Relaxed crystal structures

SrEuNb2O6 (Cmmm), relaxed in r2SCAN:
{"group": "Cmmm", "cell": {"a": 8.011, "b": 8.027, "c": 4.055}, "sites": [["Sr", "2a", 0, 0, 0], ["Eu", "2b", 0.5, 0, 0], ["Nb", "4f", 0.25, 0.25, 0.5], ["O", "4e", 0.25, 0.25, 0], ["O", "4h", 0.2868, 0, 0.5], ["O", "4j", 0, 0.2141, 0.5]]}

BaSrZr2O6 (Cmmm), relaxed in r2SCAN:
{"group": "Cmmm", "cell": {"a": 8.331, "b": 8.279, "c": 4.196}, "sites": [["Sr", "2a", 0, 0, 0], ["Ba", "2b", 0.5, 0, 0], ["Zr", "4f", 0.25, 0.25, 0.5], ["O", "4e", 0.25, 0.25, 0], ["O", "4h", 0.2821, 0, 0.5], ["O", "4j", 0, 0.2118, 0.5]]}

SrSc2ThO6 (Pmc21), relaxed in r2SCAN:
{"group": "Pmc2_1", "cell": {"a": 8.151, "b": 5.629, "c": 5.774}, "sites": [["Th", "2a", 0, 0.7408, 0.05], ["Sr", "2b", 0.5, 0.7535, 0.9609], ["Sc", "4c", 0.2547, 0.242, -0.005], ["O", "2a", 0, 0.8562, 0.4551], ["O", "2b", 0.5, 0.6825, 0.5205], ["O", "4c", 0.1802, 0.4548, 0.2863], ["O", "4c", 0.27, 0.0693, 0.6759]]}

SrSc2ThO6 (Pmn21), relaxed in r2SCAN:
{"group": "Pmn2_1", "cell": {"a": 8.044, "b": 5.838, "c": 5.634}, "sites": [["Th", "2a", 0, 0.8151, 0.988], ["Sr", "2a", 0, 0.2891, 0.5157], ["Sc", "4b", 0.2501, 0.7415, 0.506], ["O", "2a", 0, 0.2055, 0.0887], ["O", "2a", 0, 0.7204, 0.3858], ["O", "4b", 0.2, 0.0308, 0.7267], ["O", "4b", 0.1912, 0.5605, 0.82]]}

SrLu2ThO6 (Pmc21), relaxed in r2SCAN:
{"group": "Pmc2_1", "cell": {"a": 8.453, "b": 5.787, "c": 5.941}, "sites": [["Th", "2a", 0, 0.7349, 0.055], ["Sr", "2b", 0.5, 0.7428, 0.967], ["Lu", "4c", 0.2525, 0.2387, 0.9973], ["O", "2a", 0, 0.8803, 0.4401], ["O", "2b", 0.5, 0.6748, 0.5407], ["O", "4c", 0.168, 0.4523, 0.2893], ["O", "4c", 0.2713, 0.0924, 0.6583]]}

SrSc2ThO6 (P21/m), relaxed in r2SCAN:
{"group": "P2_1/m", "cell": {"a": 5.825, "b": 8.038, "c": 5.656, "beta": 89.85}, "sites": [["Th", "2e", 0.0571, 0.25, 0.9835], ["Sr", "2e", 0.5452, 0.25, 0.5128], ["Sc", "2c", 0, 0, 0.5], ["Sc", "2b", 0.5, 0, 0], ["O", "2e", 0.448, 0.25, 0.0928], ["O", "2e", 0.9781, 0.25, 0.3843], ["O", "4f", 0.2789, 0.0572, 0.7201], ["O", "4f", 0.8055, 0.0549, 0.806]]}

SrY2ThO6 (P3m1), relaxed in r2SCAN:
{"group": "P3m1", "cell": {"a": 3.81, "c": 11.899}, "sites": [["Th", "1b", "1/3", "2/3", 0.1075], ["Sr", "1c", "2/3", "1/3", 0.3765], ["Y", "1b", "1/3", "2/3", 0.6212], ["Y", "1c", "2/3", "1/3", 0.8587], ["O", "1a", 0, 0, -0.0074], ["O", "1c", "2/3", "1/3", 0.1466], ["O", "1b", "1/3", "2/3", 0.2912], ["O", "1a", 0, 0, 0.5173], ["O", "1c", "2/3", "1/3", 0.6781], ["O", "1b", "1/3", "2/3", 0.8248]]}

SrSc2ThO6 (P4/mmm), relaxed in r2SCAN:
{"group": "P4/mmm", "cell": {"a": 4.011, "c": 8.191}, "sites": [["Th", "1a", 0, 0, 0], ["Sr", "1b", 0, 0, 0.5], ["Sc", "2h", 0.5, 0.5, 0.2482], ["O", "1c", 0.5, 0.5, 0], ["O", "1d", 0.5, 0.5, 0.5], ["O", "4i", 0, 0.5, 0.2122]]}

SrCeSc2O6 (Pmc21), relaxed in r2SCAN:
{"group": "Pmc2_1", "cell": {"a": 8.101, "b": 5.564, "c": 5.745}, "sites": [["Ce", "2a", 0, 0.7424, 0.052], ["Sr", "2b", 0.5, 0.7532, 0.9598], ["Sc", "4c", 0.2509, 0.2412, 0.9958], ["O", "2a", 0, 0.8676, 0.4495], ["O", "2b", 0.5, 0.687, 0.5205], ["O", "4c", 0.1765, 0.4471, 0.2966], ["O", "4c", 0.2681, 0.076, 0.673]]}
